Relaxed point defects in SiSe2 (Ibam)

Each is one defect in a periodic cell, named by the atoms that it adds and removes. Nearby atoms may have rearranged, and its site needn't be the most stable one. Unless it was free, the lattice is the bulk crystal's, which may come from another functional.

V in place of one Si atom (Se32Si15V, charge -1, atomic moments summing to 1.7 μB), relaxed in r2SCAN+rVV10:
48
Lattice="0 0 -11.6978 -11.9968 0 0 -5.9984 9.575 -5.8489" pbc="T T T"
Se -13.679 5.963 -14.62
Se -7.733 6.002 -14.618
Se -10.694 8.397 -14.621
Se -16.677 8.326 -14.467
Si -8.99 4.765 -13.168
Si -6.006 9.566 -13.157
Si -14.988 4.805 -13.147
Se -10.699 1.273 -11.873
Se -4.705 1.186 -11.698
Se -13.721 3.574 -11.701
Se -7.673 3.617 -11.693
Se -10.308 5.932 -11.707
Se -4.254 6.015 -11.679
Se -7.279 8.343 -11.67
Se -13.286 8.387 -11.699
V -11.984 0.003 -10.245
Si -5.995 0 -10.234
Si -8.991 4.782 -10.233
Si -2.996 4.779 -10.235
Si -6.004 9.574 -10.245
Se -7.295 1.18 -8.773
Se -10.258 3.57 -8.771
Se -4.303 3.605 -8.772
Se -13.69 5.945 -8.762
Se -7.742 6.021 -8.781
Se -16.701 8.379 -8.812
Se -10.702 8.388 -8.774
Se -1.328 1.228 -8.625
Si -5.997 0.001 -7.31
Si -9 4.802 -7.318
Si -3.002 4.773 -7.3
Si -11.996 9.574 -7.311
Se -7.303 8.33 -6.014
Se -7.685 3.636 -5.856
Se -10.732 1.224 -5.828
Se -4.708 1.19 -5.846
Se -13.735 3.566 -5.833
Se -10.311 5.961 -5.845
Se -4.268 6.003 -5.85
Se -13.286 8.388 -5.847
Si -5.997 -0.001 -4.386
Si -14.993 4.797 -4.385
Si -9 4.792 -4.384
Se -1.308 1.205 -2.974
Se -7.292 1.183 -2.922
Se -10.247 3.547 -2.936
Se -4.303 3.636 -2.912
Si -0.007 0.012 -1.486

V in place of one Si atom (Se32Si15V, charge -3, atomic moments summing to 1.9 μB), loosely relaxed in r2SCAN+rVV10:
48
Lattice="0 0 -11.6978 -11.9968 0 0 -5.9984 9.575 -5.8489" pbc="T T T"
V -17.969 9.571 -16.087
Se -7.733 6.018 -14.661
Se -13.675 5.994 -14.607
Se -10.675 8.381 -14.623
Se -16.644 8.326 -14.432
Si -8.989 4.792 -13.186
Si -11.989 9.57 -13.161
Si -14.98 4.803 -13.137
Se -10.66 1.262 -11.897
Se -4.727 1.255 -11.705
Se -13.688 3.581 -11.686
Se -7.647 3.646 -11.723
Se -10.311 5.971 -11.726
Se -4.263 6.014 -11.666
Se -13.264 8.339 -11.694
Se -7.293 8.337 -11.672
Si -8.988 4.795 -10.254
Si -5.984 0.007 -10.236
Si -14.984 4.783 -10.222
Si -11.994 9.573 -10.233
Si -6.015 9.569 -10.238
Se -7.292 1.199 -8.77
Se -10.27 3.545 -8.809
Se -4.304 3.596 -8.762
Se -13.697 5.992 -8.754
Se -7.733 6.027 -8.787
Se -16.717 8.355 -8.804
Se -10.682 8.389 -8.771
Se -1.362 1.228 -8.615
Si -0.016 0.002 -7.321
Si -9.007 4.777 -7.343
Si -3.004 4.788 -7.283
Si -6.013 9.564 -7.304
Se -7.347 8.312 -6.015
Se -7.689 3.604 -5.87
Se -10.346 5.919 -5.866
Se -10.735 1.234 -5.82
Se -4.721 1.228 -5.846
Se -13.719 3.564 -5.825
Se -4.284 6.023 -5.826
Se -13.262 8.341 -5.841
Si -14.992 4.796 -4.37
Si -9.008 4.775 -4.405
Se -7.312 1.187 -2.928
Se -1.314 1.196 -2.948
Se -10.255 3.544 -2.939
Se -4.293 3.594 -2.891
Si -5.999 0.005 -1.459

V in place of one Si atom (Se32Si15V, charge -2, atomic moments summing to 2.4 μB), loosely relaxed in r2SCAN+rVV10:
48
Lattice="0 0 -11.6978 -11.9968 0 0 -5.9984 9.575 -5.8489" pbc="T T T"
V -17.968 9.561 -16.094
Si -11.987 9.573 -16.085
Se -13.67 5.97 -14.61
Se -7.733 6.009 -14.639
Se -10.693 8.379 -14.622
Se -16.642 8.311 -14.448
Si -8.989 4.775 -13.18
Si -11.99 9.571 -13.16
Si -6.015 9.563 -13.182
Si -14.984 4.808 -13.134
Se -10.673 1.277 -11.886
Se -4.712 1.214 -11.695
Se -13.712 3.572 -11.686
Se -7.656 3.638 -11.707
Se -10.312 5.946 -11.721
Se -4.251 6.026 -11.664
Se -7.282 8.333 -11.673
Se -13.279 8.375 -11.695
Si -14.988 4.783 -10.222
Si -8.99 4.791 -10.245
Si -6.011 9.573 -10.245
Se -7.287 1.187 -8.773
Se -10.26 3.557 -8.793
Se -4.31 3.613 -8.758
Se -13.689 5.964 -8.751
Se -7.741 6.03 -8.788
Se -16.714 8.377 -8.801
Se -10.689 8.39 -8.773
Se -1.366 1.214 -8.628
Si -9.001 4.791 -7.333
Si -3.006 4.788 -7.285
Se -7.355 8.326 -6.021
Se -4.704 1.199 -5.851
Se -7.681 3.623 -5.868
Se -10.33 5.932 -5.855
Se -10.741 1.225 -5.838
Se -13.737 3.563 -5.829
Se -4.272 6.024 -5.83
Se -13.274 8.367 -5.846
Si -5.991 0.002 -4.385
Si -14.993 4.8 -4.372
Si -8.999 4.78 -4.396
Se -1.309 1.209 -2.965
Se -7.293 1.188 -2.925
Se -10.245 3.539 -2.941
Se -4.303 3.627 -2.897
Si -5.993 0.003 -1.46
Si -0.021 0.008 -1.458

V in place of one Si atom (Se32Si15V, atomic moments summing to 1 μB), loosely relaxed in r2SCAN+rVV10:
48
Lattice="0 0 -11.6978 -11.9968 0 0 -5.9984 9.575 -5.8489" pbc="T T T"
Si -11.986 9.571 -16.08
V -6.006 9.554 -16.119
Se -7.694 5.947 -14.551
Se -13.714 6.015 -14.6
Se -16.71 8.297 -14.614
Se -10.681 8.401 -14.614
Si -15 4.803 -13.152
Si -6.011 9.552 -13.21
Si -9.014 4.745 -13.128
Se -10.689 1.23 -11.765
Se -4.703 1.197 -11.69
Se -7.741 3.541 -11.66
Se -13.697 3.605 -11.71
Se -10.305 5.937 -11.669
Se -4.309 5.953 -11.671
Se -13.266 8.373 -11.688
Se -7.294 8.37 -11.725
Si -5.995 9.566 -10.27
Si -9.013 4.756 -10.202
Si -2.99 4.773 -10.229
Se -7.304 1.163 -8.77
Se -1.318 1.221 -8.764
Se -4.247 3.566 -8.751
Se -13.699 5.981 -8.781
Se -7.701 5.962 -8.778
Se -16.707 8.378 -8.799
Se -10.679 8.401 -8.773
Se -10.292 3.6 -8.705
Si -5.993 0 -7.304
Si -14.963 4.784 -7.304
Si -8.977 4.806 -7.279
Se -10.709 1.171 -5.899
Se -4.27 5.984 -5.861
Se -7.324 8.337 -5.94
Se -13.266 8.378 -5.851
Se -4.714 1.208 -5.849
Se -13.666 3.629 -5.823
Se -7.687 3.613 -5.82
Se -10.24 6.02 -5.81
Si -5.985 0.004 -4.382
Si -14.978 4.814 -4.379
Si -8.977 4.797 -4.353
Se -1.271 1.203 -2.958
Se -7.284 1.184 -2.919
Se -10.292 3.591 -2.93
Se -4.272 3.609 -2.931
Si -5.983 0.003 -1.462
Si 0 0.001 -1.48
